Relaxed structures from a DFT study of gaseous ZrCl(OEt); name: chloro(ethoxo)zirconium

They can include metastable forms and fragments. An ion may have rearranged or come apart. Learned potentials proposed many of the starting structures.

The neutral form of ZrCl(OEt) (2 C, 1 Cl, 5 H, 1 O and 1 Zr atoms, triplet), relaxed in ωB97X-D3(BJ):
10
pbc="F F F"
Zr -0.125 -2.545 0.745
Cl -1.945 -3.89 -0.004
C -0.378 1.172 -0.342
C 0.903 0.508 0.134
O 0.667 -0.82 0.538
H -1.123 1.183 0.457
H -0.183 2.203 -0.648
H -0.794 0.632 -1.197
H 1.326 1.056 0.983
H 1.652 0.501 -0.665

The cation of ZrCl(OEt) (2 C, 1 Cl, 5 H, 1 O and 1 Zr atoms, charge +1, doublet), relaxed in ωB97X-D3(BJ):
10
pbc="F F F"
Zr 0.131 -2.585 0.875
Cl -1.972 -2.76 0.025
C -0.4 0.934 -0.489
C 0.856 0.501 0.23
O 0.751 -0.891 0.624
H -1.275 0.836 0.156
H -0.303 1.984 -0.775
H -0.555 0.347 -1.396
H 1.025 1.063 1.15
H 1.743 0.57 -0.401

The anion of ZrCl(OEt) (2 C, 1 Cl, 5 H, 1 O and 1 Zr atoms, charge -1, doublet), relaxed in ωB97X-D3(BJ):
10
pbc="F F F"
Zr 2.418 0.982 0.563
Cl 4.813 1.521 0.596
C -1.048 -0.833 -0.702
C -0.817 0.19 0.406
O 0.518 0.543 0.503
H -0.462 -1.734 -0.506
H -0.725 -0.423 -1.663
H -2.108 -1.104 -0.769
H -1.163 -0.227 1.364
H -1.426 1.086 0.208
